Relaxed point defects in SnSi9 (P21)

Each is one defect in a periodic cell, named by the atoms that it adds and removes. Nearby atoms may have rearranged, and its site needn't be the most stable one. Unless it was free, the lattice is the bulk crystal's, which may come from another functional.

One Sn vacancy (Si72Sn7, charge +2), relaxed in r2SCAN:
79
Lattice="-3.3813 6.4637 9.7669 3.3813 6.4637 -9.7669 -13.5232 0 0.0022" pbc="T T T"
Si -5.688 6.483 -9.714
Si -4.668 5.579 -7.799
Si 2.126 5.594 -7.774
Sn -2.248 6.475 -7.82
Si -5.692 6.465 -5.877
Si -7.878 5.604 -5.753
Si 1.174 6.471 -5.806
Si -5.649 8.845 -5.843
Si 1.084 8.848 -5.799
Si -1.028 5.577 -5.736
Si -2.324 8.823 -4.084
Si -4.506 3.213 -3.961
Si -4.506 5.599 -3.97
Si -9.088 8.833 -4.045
Si -4.503 9.684 -3.954
Si -11.262 3.216 -3.943
Si -11.25 5.604 -3.907
Si -9.057 6.481 -3.927
Si -2.269 6.462 -3.918
Si -11.263 9.684 -3.926
Si -12.238 2.359 -1.988
Si -5.448 2.359 -1.981
Sn -7.87 3.234 -1.961
Sn -1.131 3.244 -1.967
Si -7.838 5.814 -1.981
Si -12.376 6.455 -2.01
Si -5.567 6.466 -2.043
Si -12.234 8.821 -1.964
Si -5.446 8.827 -1.977
Sn -1.133 9.69 -1.967
Si -1.123 5.818 -1.936
Sn -7.87 9.698 -1.942
Si -4.443 5.59 -0.169
Si -11.223 5.586 -0.139
Si -4.393 12.041 -0.128
Si -11.235 12.076 -0.125
Si -2.199 0.018 0.021
Si -11.233 3.192 -0.042
Si -4.494 3.233 -0.02
Si -9.044 6.464 -0.021
Si -2.275 6.454 0.02
Si -11.258 9.724 -0.001
Si -4.48 9.689 -0.011
Si -2.323 2.363 0.14
Si -9.056 2.368 0.161
Si -9.082 8.826 0.161
Si -2.309 8.82 0.154
Si -5.664 2.59 1.92
Si -12.434 2.749 1.929
Si -8.064 5.598 1.947
Sn -5.639 6.468 1.939
Si -12.426 9.043 1.929
Si -5.658 9.045 1.921
Si -7.932 3.242 2.021
Si -1.218 3.181 2.032
Si -1.285 5.575 1.997
Sn -12.405 6.476 1.963
Si -7.929 9.682 2.02
Si -1.167 9.704 2.028
Si -11.247 3.201 3.903
Si -4.503 3.234 3.871
Si -9.03 6.452 3.926
Si -9.046 8.845 3.922
Si -2.276 8.839 3.944
Si -11.266 9.712 3.868
Si -4.489 9.684 3.866
Si -2.256 6.44 3.994
Si -11.217 5.594 4.057
Si -4.448 5.595 4.058
Si -12.461 8.827 5.704
Si -5.7 8.828 5.687
Si -7.873 5.611 5.82
Si -14.601 5.6 5.884
Si -12.402 6.464 5.908
Si -5.662 6.466 5.873
Si -4.491 5.806 7.811
Si -15.753 6.475 7.792
Si -8.94 6.46 7.766
Si -11.241 5.815 7.862

One Sn vacancy (Si72Sn7, charge -2, atomic moments summing to 0.8 μB), loosely relaxed in r2SCAN:
79
Lattice="-3.3813 6.4637 9.7669 3.3813 6.4637 -9.7669 -13.5232 0 0.0022" pbc="T T T"
Si -5.744 6.468 -9.722
Si 1.215 6.451 -9.676
Si -4.697 5.616 -7.798
Si 2.429 5.64 -7.77
Sn -2.256 6.471 -7.818
Si -8.004 5.642 -5.947
Si -5.753 6.446 -5.868
Si 1.211 6.439 -5.875
Si 1.131 8.839 -5.85
Si -5.705 8.844 -5.845
Si -1.01 5.609 -5.725
Si -9.071 8.823 -4.098
Si -2.315 8.829 -4.071
Si -4.508 3.226 -3.963
Si -4.518 5.626 -3.984
Si -9.026 6.454 -3.968
Si -4.511 9.677 -3.971
Si -11.268 3.227 -3.931
Si -11.245 5.63 -3.925
Si -2.268 6.459 -3.907
Si -11.255 9.682 -3.943
Si -5.448 2.365 -1.977
Sn -7.884 3.24 -1.951
Si -7.863 5.832 -1.983
Si -12.35 6.472 -2.013
Si -5.579 6.465 -2.04
Si -12.209 8.846 -1.96
Si -5.453 8.84 -1.977
Sn -7.895 9.71 -1.968
Sn -1.118 9.721 -1.952
Si -12.199 2.368 -1.946
Sn -1.112 3.234 -1.937
Si -1.108 5.827 -1.933
Si -11.215 5.571 -0.162
Si -4.442 5.592 -0.168
Si -4.377 12.073 -0.138
Si -4.47 3.224 -0.01
Si -9.049 6.477 -0.02
Si -2.267 6.465 0.027
Si -11.272 9.747 0.013
Si -4.477 9.71 -0.01
Si -11.304 3.215 0.064
Si -11.357 12.123 0.056
Si -9.112 2.37 0.155
Si -2.291 2.354 0.195
Si -9.099 8.847 0.153
Si -2.304 8.838 0.178
Si -12.415 2.231 1.909
Si -5.671 2.6 1.927
Sn -5.649 6.471 1.946
Si -12.436 9.012 1.929
Si -5.668 9.065 1.927
Si -7.958 3.227 2.018
Si -1.075 3.19 2.029
Si -8.083 5.598 1.956
Si -1.303 5.556 1.989
Sn -12.404 6.441 1.955
Si -7.948 9.707 2.019
Si -1.161 9.736 2.031
Si -11.311 3.191 3.786
Si -4.476 3.223 3.875
Si -9.049 6.455 3.936
Si -9.071 8.861 3.925
Si -2.265 8.854 3.93
Si -11.284 9.734 3.86
Si -4.482 9.705 3.874
Si -2.248 6.45 3.967
Si -11.219 5.556 4.067
Si -4.443 5.594 4.063
Si -12.459 8.838 5.691
Si -5.696 8.841 5.697
Si -7.874 5.616 5.822
Si -14.62 5.614 5.882
Si -12.402 6.463 5.89
Si -5.653 6.468 5.886
Si -4.479 5.852 7.844
Si -15.719 6.464 7.821
Si -8.953 6.459 7.765
Si -11.265 5.836 7.87

One Sn vacancy (Si72Sn7, charge -4), loosely relaxed in r2SCAN:
79
Lattice="-3.3813 6.4637 9.7669 3.3813 6.4637 -9.7669 -13.5232 0 0.0022" pbc="T T T"
Si 1.194 6.428 -9.666
Si -4.726 5.62 -7.799
Si 2.528 5.735 -7.796
Sn -2.275 6.454 -7.82
Si -8.039 5.722 -6.035
Si 1.205 6.415 -5.915
Si -5.768 6.414 -5.835
Si -5.705 8.819 -5.84
Si 1.124 8.822 -5.849
Si -1.019 5.615 -5.715
Si -9.069 8.798 -4.095
Si -2.314 8.822 -4.062
Si -4.507 3.224 -3.962
Si -11.222 5.635 -3.952
Si -4.501 5.627 -3.977
Si -8.977 6.421 -3.973
Si -4.513 9.672 -3.969
Si -11.261 3.226 -3.938
Si -2.261 6.449 -3.89
Si -11.254 9.676 -3.948
Si -12.189 2.342 -1.955
Si -5.454 2.359 -1.979
Si -7.88 5.832 -1.951
Si -12.316 6.466 -2.025
Si -5.589 6.455 -2.038
Si -5.46 8.833 -1.977
Sn -7.902 9.713 -1.968
Sn -7.897 3.237 -1.946
Sn -1.1 3.229 -1.933
Si -1.08 5.831 -1.935
Si -12.188 8.845 -1.947
Sn -1.107 9.722 -1.945
Si -11.213 5.559 -0.153
Si -4.438 5.596 -0.171
Si -4.396 12.077 -0.156
Si -4.471 3.225 -0.011
Si -9.047 6.47 0.008
Si -2.258 6.475 0.014
Si -4.476 9.71 -0.014
Si -11.264 9.808 0.007
Si -9.168 12.895 0.019
Si -11.317 3.194 0.07
Si -9.121 2.34 0.156
Si -2.299 2.34 0.191
Si -9.114 8.844 0.153
Si -2.295 8.849 0.195
Si -11.442 12.203 0.19
Si -12.441 2.198 1.916
Si -5.674 2.591 1.928
Sn -5.648 6.468 1.948
Si -12.424 9.043 1.924
Si -5.673 9.066 1.926
Si -7.964 3.213 2.019
Si -1.088 3.19 2.029
Si -8.084 5.589 1.975
Si -1.301 5.56 1.972
Sn -12.403 6.469 1.951
Si -7.958 9.706 2.019
Si -1.147 9.801 2.027
Si -11.316 3.175 3.783
Si -4.479 3.218 3.878
Si -9.048 6.452 3.95
Si -2.24 6.458 3.941
Si -9.086 8.861 3.929
Si -2.253 8.864 3.909
Si -4.479 9.707 3.874
Si -11.28 9.791 3.862
Si -11.225 5.548 4.06
Si -4.434 5.594 4.061
Si -12.449 8.836 5.675
Si -5.692 8.838 5.698
Si -7.861 5.614 5.827
Si -14.634 5.616 5.863
Si -12.41 6.455 5.884
Si -5.637 6.461 5.889
Si -15.678 6.427 7.834
Si -8.964 6.449 7.753
Si -11.269 5.842 7.868
Si -4.461 5.86 7.856

One Sn vacancy (Si72Sn7, charge +1, atomic moments summing to 0.4 μB), loosely relaxed in r2SCAN:
79
Lattice="-3.3813 6.4637 9.7669 3.3813 6.4637 -9.7669 -13.5232 0 0.0022" pbc="T T T"
Si -5.715 6.481 -9.711
Si 1.209 6.476 -9.721
Si -4.674 5.587 -7.803
Si 2.241 5.584 -7.766
Sn -2.252 6.482 -7.82
Si -5.724 6.463 -5.889
Si -7.938 5.607 -5.824
Si 1.196 6.464 -5.824
Si -5.665 8.847 -5.842
Si 1.1 8.846 -5.815
Si -1.018 5.59 -5.74
Si -9.081 8.835 -4.056
Si -2.32 8.831 -4.083
Si -4.508 3.219 -3.963
Si -4.519 5.607 -3.984
Si -4.505 9.686 -3.96
Si -11.263 3.221 -3.934
Si -11.255 5.612 -3.901
Si -9.06 6.48 -3.942
Si -2.273 6.467 -3.924
Si -11.261 9.685 -3.928
Si -12.227 2.362 -1.971
Si -5.445 2.366 -1.978
Sn -7.871 3.238 -1.961
Sn -1.127 3.244 -1.959
Si -7.843 5.82 -1.991
Si -12.378 6.466 -2.002
Si -5.569 6.47 -2.045
Si -12.231 8.833 -1.96
Si -5.442 8.834 -1.974
Sn -1.132 9.698 -1.965
Si -1.128 5.823 -1.936
Sn -7.872 9.702 -1.949
Si -4.443 5.596 -0.168
Si -11.226 5.577 -0.15
Si -11.282 12.075 -0.067
Si -4.377 12.054 -0.122
Si -11.247 3.208 -0.012
Si -4.483 3.236 -0.017
Si -9.055 6.467 -0.031
Si -2.273 6.459 0.031
Si -11.259 9.722 0.003
Si -4.474 9.699 -0.009
Si -9.068 2.37 0.155
Si -2.311 2.363 0.16
Si -9.085 8.83 0.154
Si -2.305 8.826 0.163
Si -12.42 2.534 1.93
Si -5.663 2.599 1.922
Si -8.072 5.599 1.942
Sn -5.645 6.472 1.941
Si -12.423 9.01 1.928
Si -5.659 9.053 1.923
Si -7.938 3.239 2.019
Si -1.173 3.195 2.034
Si -1.29 5.57 1.999
Sn -12.407 6.448 1.96
Si -7.933 9.688 2.016
Si -1.157 9.693 2.032
Si -11.258 3.206 3.88
Si -4.491 3.238 3.87
Si -9.041 6.454 3.924
Si -2.272 8.843 3.946
Si -9.052 8.85 3.92
Si -11.272 9.713 3.861
Si -4.483 9.694 3.867
Si -2.254 6.444 3.991
Si -11.218 5.578 4.06
Si -4.448 5.601 4.06
Si -12.462 8.834 5.699
Si -5.698 8.837 5.688
Si -7.881 5.617 5.821
Si -14.604 5.604 5.89
Si -12.401 6.468 5.899
Si -5.668 6.473 5.875
Si -4.492 5.816 7.814
Si -15.75 6.474 7.805
Si -8.943 6.466 7.774
Si -11.252 5.82 7.865

One Sn vacancy (Si72Sn7, charge -1, atomic moments summing to 1.2 μB), relaxed in r2SCAN:
79
Lattice="-3.3813 6.4637 9.7669 3.3813 6.4637 -9.7669 -13.5232 0 0.0022" pbc="T T T"
Si -5.718 6.458 -9.734
Si 1.172 6.457 -9.718
Si -4.691 5.601 -7.799
Si 2.27 5.65 -7.787
Sn -2.256 6.465 -7.819
Si -7.926 5.647 -5.857
Si -5.707 6.44 -5.851
Si 1.176 6.444 -5.851
Si -5.674 8.833 -5.838
Si 1.106 8.836 -5.828
Si -1.03 5.603 -5.715
Si -9.078 8.816 -4.067
Si -2.315 8.825 -4.07
Si -4.505 3.221 -3.961
Si -4.502 5.618 -3.967
Si -4.504 9.678 -3.959
Si -11.261 3.219 -3.942
Si -11.24 5.619 -3.93
Si -9.022 6.452 -3.939
Si -2.267 6.457 -3.895
Si -11.258 9.683 -3.94
Si -12.211 2.352 -1.972
Si -5.45 2.36 -1.981
Sn -7.88 3.238 -1.956
Si -7.864 5.828 -1.963
Si -12.345 6.463 -2.017
Si -5.582 6.462 -2.039
Si -12.208 8.835 -1.959
Si -5.453 8.832 -1.975
Sn -7.887 9.707 -1.952
Sn -1.116 9.708 -1.953
Sn -1.114 3.239 -1.949
Si -1.1 5.827 -1.932
Si -4.444 5.596 -0.169
Si -4.403 12.066 -0.151
Si -11.218 5.571 -0.149
Si -11.269 3.194 0.012
Si -4.485 3.231 -0.017
Si -9.044 6.467 -0.003
Si -2.269 6.468 0.016
Si -11.263 9.748 0.006
Si -4.48 9.704 -0.011
Si -11.309 12.118 -0.01
Si -9.084 2.355 0.156
Si -2.314 2.353 0.164
Si -9.096 8.835 0.159
Si -2.306 8.837 0.173
Si -12.433 2.456 1.927
Si -5.668 2.592 1.924
Sn -5.646 6.471 1.945
Si -12.429 9.041 1.927
Si -5.666 9.061 1.925
Si -7.948 3.227 2.022
Si -1.154 3.19 2.028
Si -8.077 5.594 1.965
Si -1.298 5.569 1.979
Sn -12.405 6.463 1.956
Si -7.945 9.694 2.022
Si -1.157 9.74 2.026
Si -11.277 3.188 3.852
Si -4.489 3.228 3.875
Si -9.038 6.451 3.94
Si -9.064 8.853 3.927
Si -2.269 8.853 3.926
Si -11.273 9.739 3.86
Si -4.486 9.701 3.872
Si -2.251 6.451 3.958
Si -11.221 5.568 4.061
Si -4.443 5.597 4.06
Si -12.454 8.833 5.688
Si -5.696 8.834 5.695
Si -7.865 5.614 5.823
Si -14.622 5.613 5.863
Si -12.408 6.461 5.892
Si -5.647 6.464 5.884
Si -4.475 5.836 7.836
Si -15.716 6.452 7.797
Si -8.959 6.455 7.751
Si -11.258 5.832 7.86

One Sn vacancy (Si72Sn7, charge -3, atomic moments summing to 0.4 μB), loosely relaxed in r2SCAN:
79
Lattice="-3.3813 6.4637 9.7669 3.3813 6.4637 -9.7669 -13.5232 0 0.0022" pbc="T T T"
Si 1.156 6.437 -9.68
Si -5.762 6.451 -9.711
Si -4.686 5.619 -7.788
Si 2.475 5.713 -7.838
Sn -2.25 6.461 -7.82
Si -7.948 5.69 -6.089
Si 1.212 6.423 -5.921
Si -5.713 6.427 -5.831
Si -5.698 8.83 -5.84
Si 1.121 8.827 -5.848
Si -1.006 5.615 -5.717
Si -9.072 8.81 -4.104
Si -2.316 8.825 -4.062
Si -4.505 3.223 -3.959
Si -11.223 5.634 -3.965
Si -4.482 5.624 -3.963
Si -8.988 6.435 -4.05
Si -4.512 9.677 -3.967
Si -11.263 3.225 -3.935
Si -2.247 6.454 -3.886
Si -11.257 9.679 -3.944
Si -5.459 2.361 -1.978
Si -7.873 5.834 -2.016
Si -12.315 6.47 -2.025
Si -5.582 6.459 -2.041
Si -5.46 8.834 -1.977
Sn -7.903 9.706 -1.97
Si -12.195 2.356 -1.942
Sn -7.895 3.24 -1.95
Sn -1.108 3.231 -1.929
Si -1.076 5.828 -1.926
Si -12.199 8.851 -1.948
Sn -1.116 9.723 -1.943
Si -11.211 5.564 -0.156
Si -4.44 5.595 -0.17
Si -4.415 12.073 -0.167
Si -4.476 3.227 -0.012
Si -9.045 6.471 -0.033
Si -2.261 6.47 0.027
Si -4.48 9.709 -0.015
Si -11.271 9.762 0.032
Si -11.313 3.202 0.076
Si -2.306 2.346 0.194
Si -9.117 2.357 0.161
Si -9.103 8.843 0.157
Si -2.304 8.841 0.19
Si -11.39 12.143 0.207
Si -12.443 2.211 1.923
Si -5.672 2.593 1.927
Si -8.081 5.594 1.949
Sn -5.646 6.47 1.947
Si -12.45 9.023 1.941
Si -5.666 9.064 1.927
Si -7.958 3.221 2.02
Si -1.091 3.193 2.031
Si -1.308 5.56 1.999
Sn -12.41 6.454 1.955
Si -7.945 9.705 2.021
Si -1.168 9.787 2.026
Si -11.309 3.183 3.783
Si -4.482 3.219 3.879
Si -9.048 6.453 3.932
Si -9.074 8.858 3.925
Si -2.263 8.863 3.92
Si -4.482 9.709 3.876
Si -11.269 9.767 3.853
Si -2.253 6.458 3.981
Si -11.222 5.55 4.062
Si -4.446 5.592 4.065
Si -12.451 8.843 5.677
Si -5.693 8.839 5.701
Si -7.875 5.617 5.822
Si -14.634 5.617 5.912
Si -12.415 6.462 5.884
Si -5.647 6.464 5.892
Si -8.99 6.453 7.752
Si -11.294 5.834 7.866
Si -4.484 5.857 7.861
Si -15.711 6.448 7.891

One Si vacancy (Si71Sn8, charge +2), loosely relaxed in r2SCAN:
79
Lattice="-3.3813 6.4637 9.7669 3.3813 6.4637 -9.7669 -13.5232 0 0.0022" pbc="T T T"
Si -4.673 5.57 -7.803
Si 2.168 5.729 -7.789
Sn -2.257 6.458 -7.819
Sn -9.02 7.185 -7.829
Si -7.876 5.733 -5.788
Si -5.635 6.435 -5.838
Si 1.118 6.434 -5.795
Si -5.614 8.804 -5.844
Si 1.088 8.8 -5.759
Si -1.066 5.573 -5.714
Si -2.308 8.815 -4.08
Si -4.512 3.204 -3.97
Si -9.118 8.783 -4.024
Si -11.262 3.217 -3.95
Si -11.248 5.599 -3.909
Si -4.49 5.592 -3.943
Si -9.039 6.444 -3.874
Si -2.274 6.456 -3.9
Si -11.276 9.683 -3.896
Si -4.491 9.696 -3.947
Si -12.245 2.319 -1.997
Si -5.44 2.348 -1.974
Sn -7.877 3.24 -1.969
Sn -1.13 3.253 -1.968
Si -12.358 6.448 -1.995
Si -5.573 6.45 -2.029
Si -5.438 8.809 -1.983
Si -7.852 5.816 -1.926
Si -1.113 5.832 -1.935
Si -12.23 8.827 -1.92
Sn -7.856 9.702 -1.942
Sn -1.136 9.688 -1.949
Si -4.433 5.599 -0.157
Si -4.441 12.036 -0.154
Si -11.184 3.115 -0.088
Si -11.228 5.493 -0.14
Si -11.259 12.187 -0.088
Si -4.492 3.25 -0.018
Si -9.068 6.455 0.011
Si -2.254 6.459 0.029
Si -4.485 9.68 -0.01
Si -11.283 9.772 0.041
Si -9.027 12.909 0.011
Si -2.273 12.915 0.002
Si -2.323 2.327 0.127
Si -9.024 2.318 0.178
Si -9.117 8.83 0.156
Si -2.302 8.834 0.192
Si -5.643 2.576 1.926
Sn -5.641 6.467 1.946
Si -12.431 9.025 1.942
Si -5.67 9.039 1.921
Si -1.288 3.128 2.049
Si -7.912 3.245 2.023
Si -1.295 5.502 1.985
Si -8.063 5.6 1.964
Sn -12.409 6.424 1.957
Si -7.941 9.675 2.012
Si -1.128 9.763 2.031
Si -11.285 9.774 3.842
Si -4.49 3.247 3.87
Si -9.044 6.444 3.929
Si -2.273 8.85 3.923
Si -9.08 8.852 3.918
Si -4.495 9.677 3.864
Si -11.204 3.14 4.007
Si -2.247 6.44 3.956
Si -11.216 5.512 4.06
Si -4.443 5.601 4.056
Si -12.458 8.836 5.687
Si -5.701 8.819 5.691
Si -14.615 5.603 5.845
Si -7.868 5.618 5.816
Si -12.413 6.458 5.87
Si -5.652 6.46 5.879
Si -15.744 6.443 7.742
Si -8.953 6.451 7.749
Si -11.235 5.817 7.819
Si -4.492 5.803 7.823

One Si vacancy (Si71Sn8, charge -2), loosely relaxed in r2SCAN:
79
Lattice="-3.3813 6.4637 9.7669 3.3813 6.4637 -9.7669 -13.5232 0 0.0022" pbc="T T T"
Si -4.997 5.568 -7.961
Sn -8.81 6.445 -7.958
Sn -2.46 6.427 -7.892
Si 2.169 5.624 -7.832
Si 1.105 6.455 -5.879
Si -1.129 5.604 -5.767
Si -5.659 6.403 -5.837
Si -5.68 8.808 -5.822
Si 1.073 8.852 -5.843
Si -7.863 5.607 -5.679
Si -9.103 8.819 -4.072
Si -2.306 8.836 -4.045
Si -11.285 9.702 -3.955
Si -11.272 3.237 -3.948
Si -4.523 3.181 -3.935
Si -11.285 5.638 -3.948
Si -4.485 5.585 -3.942
Si -9.06 6.457 -3.863
Si -2.266 6.459 -3.884
Si -4.509 9.668 -3.94
Si -5.506 2.325 -1.961
Si -12.207 2.372 -1.978
Sn -1.112 3.244 -1.951
Si -5.614 6.428 -2.032
Si -12.328 6.523 -2.013
Si -5.48 8.804 -1.98
Sn -7.908 9.691 -1.957
Sn -7.969 3.147 -1.89
Si -7.899 5.767 -1.91
Si -1.079 5.846 -1.93
Si -12.131 8.917 -1.902
Sn -1.072 9.725 -1.931
Si -11.222 5.611 -0.167
Si -4.461 5.582 -0.16
Si -4.477 12.054 -0.168
Si -10.085 12.485 -0.051
Si -2.264 0.003 0.003
Si -4.52 3.212 -0.011
Si -11.274 3.274 -0.014
Si -9.046 6.438 0.026
Si -2.281 6.471 0.006
Si -4.509 9.687 -0.016
Si -11.073 9.971 -0.019
Si -9.243 2.085 0.153
Si -2.33 2.371 0.162
Si -9.066 8.773 0.17
Si -2.321 8.84 0.161
Si -12.435 2.578 1.926
Si -5.738 2.56 1.908
Sn -5.696 6.449 1.945
Sn -12.386 6.529 1.936
Si -12.349 9.145 1.854
Si -5.699 9.05 1.927
Si -8.048 3.133 1.959
Si -1.181 3.237 2.029
Si -8.114 5.525 1.971
Si -1.302 5.616 1.977
Si -7.976 9.695 2.036
Si -1.143 9.715 2.009
Si -11.271 3.218 3.875
Si -4.538 3.218 3.855
Si -2.297 6.463 3.943
Si -9.059 8.82 3.938
Si -2.278 8.865 3.921
Si -11.269 9.704 3.882
Si -4.511 9.693 3.868
Si -9.006 6.42 3.966
Si -11.203 5.587 4.056
Si -4.489 5.591 4.067
Si -12.473 8.811 5.685
Si -5.7 8.816 5.712
Si -14.643 5.641 5.827
Si -7.89 5.606 5.907
Si -12.421 6.437 5.861
Si -5.604 6.447 5.968
Si -9.137 6.421 7.799
Si -4.295 5.854 7.918
Si -15.42 6.481 7.904
Si -11.54 5.801 7.96

One Si vacancy (Si71Sn8, charge -4), loosely relaxed in r2SCAN:
79
Lattice="-3.3813 6.4637 9.7669 3.3813 6.4637 -9.7669 -13.5232 0 0.0022" pbc="T T T"
Si -4.993 5.721 -8.122
Sn -8.897 6.428 -7.947
Sn -2.446 6.434 -7.853
Si 2.125 5.608 -7.818
Si -5.615 6.413 -5.91
Si -5.654 8.825 -5.854
Si -1.092 5.611 -5.758
Si 1.123 6.442 -5.848
Si 1.095 8.845 -5.829
Si -7.831 5.619 -5.707
Si -2.317 8.83 -4.061
Si -4.489 5.614 -3.967
Si -9.065 8.834 -4.039
Si -4.51 9.686 -3.957
Si -11.256 3.204 -3.929
Si -4.521 3.21 -3.939
Si -11.249 5.615 -3.934
Si -9.027 6.461 -3.868
Si -2.259 6.451 -3.888
Si -11.258 9.693 -3.944
Si -5.498 2.331 -1.978
Si -12.321 6.479 -2.004
Si -5.59 6.465 -2.045
Si -5.486 8.839 -1.982
Sn -1.097 9.718 -1.951
Si -12.18 2.331 -1.937
Sn -1.085 3.227 -1.946
Si -7.868 5.791 -1.917
Si -1.082 5.828 -1.929
Si -12.173 8.862 -1.931
Sn -7.901 9.824 -1.924
Sn -7.957 3.181 -1.844
Si -11.186 5.562 -0.153
Si -4.457 5.593 -0.171
Si -4.492 12.088 -0.174
Si -10.568 12.241 -0.152
Si -11.142 3.195 0.014
Si -4.511 3.219 -0.022
Si -9.029 6.475 0.013
Si -2.277 6.465 0.011
Si -4.504 9.714 -0.017
Si -11.179 9.846 -0.016
Si -2.291 12.917 0
Si -9.101 1.929 0.183
Si -2.327 2.362 0.159
Si -9.07 8.819 0.173
Si -2.326 8.838 0.16
Si -12.411 2.576 1.913
Si -5.708 2.578 1.917
Si -8.004 3.178 1.931
Sn -5.673 6.475 1.947
Si -12.388 9.088 1.888
Si -5.71 9.076 1.92
Si -1.171 3.224 2.025
Si -8.094 5.554 1.964
Si -1.298 5.598 1.976
Sn -12.375 6.484 1.957
Si -1.162 9.698 2.024
Si -7.974 9.8 2.018
Si -11.257 3.218 3.881
Si -4.511 3.223 3.862
Si -9.021 6.441 3.943
Si -9.038 8.854 3.912
Si -2.284 8.85 3.938
Si -11.261 9.706 3.887
Si -4.507 9.699 3.867
Si -2.26 6.445 3.953
Si -11.217 5.592 4.108
Si -4.457 5.596 4.063
Si -12.446 8.81 5.715
Si -5.701 8.826 5.705
Si -14.621 5.637 5.861
Si -7.88 5.624 5.859
Si -5.648 6.45 5.91
Si -12.379 6.434 5.982
Si -9.108 6.416 7.741
Si -4.421 5.851 7.846
Si -15.604 6.408 7.878
Si -11.513 5.981 8.188

One Si vacancy (Si71Sn8, charge +1, atomic moments summing to 0.4 μB), loosely relaxed in r2SCAN:
79
Lattice="-3.3813 6.4637 9.7669 3.3813 6.4637 -9.7669 -13.5232 0 0.0022" pbc="T T T"
Si -5.662 6.455 -9.752
Si -4.68 5.586 -7.799
Si 2.128 5.645 -7.791
Sn -2.257 6.458 -7.819
Sn -9.106 7.064 -7.844
Si -7.887 5.719 -5.796
Si 1.116 6.421 -5.805
Si -5.654 6.455 -5.84
Si -5.641 8.832 -5.844
Si 1.099 8.795 -5.771
Si -1.069 5.572 -5.708
Si -9.087 8.812 -4.084
Si -2.304 8.815 -4.076
Si -4.511 3.212 -3.966
Si -4.489 9.695 -3.958
Si -11.263 3.218 -3.924
Si -11.243 5.604 -3.914
Si -4.498 5.603 -3.949
Si -9.033 6.464 -3.887
Si -2.277 6.454 -3.894
Si -11.259 9.677 -3.908
Si -5.438 2.353 -1.97
Sn -7.875 3.245 -1.959
Sn -1.123 3.238 -1.966
Si -12.352 6.449 -1.996
Si -5.573 6.454 -2.029
Si -5.442 8.816 -1.989
Sn -7.869 9.698 -1.965
Si -12.225 2.337 -1.942
Si -7.854 5.824 -1.932
Si -1.108 5.821 -1.936
Si -12.221 8.824 -1.932
Sn -1.13 9.683 -1.944
Si -4.432 5.595 -0.158
Si -4.448 12.038 -0.161
Si -11.215 5.52 -0.141
Si -11.264 12.157 -0.091
Si -11.21 3.159 0.009
Si -4.48 3.245 -0.012
Si -2.246 6.437 0.034
Si -9.059 6.468 0.009
Si -4.485 9.679 -0.016
Si -11.277 9.763 0.029
Si -2.277 12.9 0.012
Si -2.31 2.319 0.139
Si -9.042 2.335 0.175
Si -9.109 8.84 0.154
Si -2.309 8.81 0.188
Si -5.645 2.577 1.926
Sn -5.64 6.467 1.946
Si -12.441 9.04 1.939
Si -5.669 9.044 1.92
Si -1.22 3.099 2.047
Si -7.914 3.243 2.022
Si -1.268 5.483 1.986
Si -8.064 5.603 1.965
Sn -12.393 6.452 1.965
Si -7.941 9.689 2.012
Si -1.16 9.726 2.039
Si -11.288 9.774 3.848
Si -11.226 3.21 3.893
Si -4.483 3.238 3.868
Si -9.03 6.465 3.933
Si -2.273 8.83 3.946
Si -9.078 8.867 3.92
Si -4.492 9.673 3.869
Si -2.24 6.422 3.95
Si -11.196 5.555 4.073
Si -4.441 5.593 4.055
Si -12.456 8.844 5.694
Si -5.702 8.816 5.692
Si -14.613 5.604 5.848
Si -7.865 5.618 5.818
Si -12.41 6.471 5.876
Si -5.647 6.454 5.883
Si -15.737 6.452 7.749
Si -8.96 6.455 7.744
Si -11.242 5.818 7.826
Si -4.486 5.803 7.832

One Si vacancy (Si71Sn8, charge -1, atomic moments summing to 0.5 μB), loosely relaxed in r2SCAN:
79
Lattice="-3.3813 6.4637 9.7669 3.3813 6.4637 -9.7669 -13.5232 0 0.0022" pbc="T T T"
Si -4.976 5.552 -7.961
Sn -8.847 6.464 -7.968
Sn -2.452 6.433 -7.896
Si 2.155 5.613 -7.833
Si 1.106 6.458 -5.87
Si -1.125 5.601 -5.769
Si -5.662 6.411 -5.846
Si -5.679 8.811 -5.827
Si 1.069 8.853 -5.837
Si -7.854 5.596 -5.707
Si -9.107 8.824 -4.074
Si -4.481 5.584 -3.952
Si -2.307 8.835 -4.045
Si -11.273 3.236 -3.945
Si -4.521 3.183 -3.94
Si -11.287 5.635 -3.938
Si -9.067 6.462 -3.89
Si -2.265 6.461 -3.886
Si -11.287 9.699 -3.947
Si -4.507 9.668 -3.944
Si -5.506 2.329 -1.963
Si -12.217 2.387 -1.969
Si -5.613 6.43 -2.039
Si -12.333 6.529 -2.002
Si -5.474 8.804 -1.98
Sn -7.902 9.678 -1.956
Sn -7.963 3.149 -1.894
Sn -1.123 3.245 -1.948
Si -7.895 5.765 -1.937
Si -1.081 5.843 -1.924
Si -12.137 8.921 -1.895
Sn -1.076 9.722 -1.929
Si -11.221 5.617 -0.161
Si -4.46 5.582 -0.164
Si -4.474 12.048 -0.168
Si -10.058 12.488 -0.055
Si -2.274 0.008 0.006
Si -4.523 3.216 -0.011
Si -11.263 3.285 -0.013
Si -9.045 6.436 0.008
Si -2.282 6.468 0.018
Si -4.502 9.684 -0.016
Si -11.067 9.973 -0.014
Si -9.247 2.086 0.142
Si -2.338 2.372 0.165
Si -9.071 8.766 0.167
Si -2.318 8.835 0.162
Si -12.437 2.591 1.921
Si -5.74 2.561 1.906
Si -8.048 3.128 1.95
Sn -5.697 6.448 1.942
Sn -12.39 6.531 1.946
Si -5.692 9.047 1.927
Si -12.353 9.144 1.859
Si -1.187 3.235 2.031
Si -8.111 5.519 1.955
Si -1.299 5.612 1.995
Si -7.968 9.682 2.028
Si -1.145 9.708 2.011
Si -11.267 3.218 3.877
Si -4.541 3.219 3.854
Si -9.055 8.818 3.934
Si -2.279 8.861 3.927
Si -11.263 9.697 3.882
Si -4.508 9.692 3.869
Si -9.007 6.42 3.955
Si -2.299 6.461 3.972
Si -11.2 5.585 4.062
Si -4.491 5.591 4.069
Si -12.476 8.816 5.688
Si -5.7 8.817 5.71
Si -14.637 5.632 5.862
Si -7.89 5.603 5.901
Si -12.428 6.447 5.869
Si -5.609 6.451 5.966
Si -9.125 6.429 7.801
Si -11.508 5.784 7.946
Si -4.309 5.848 7.924
Si -15.448 6.504 7.936
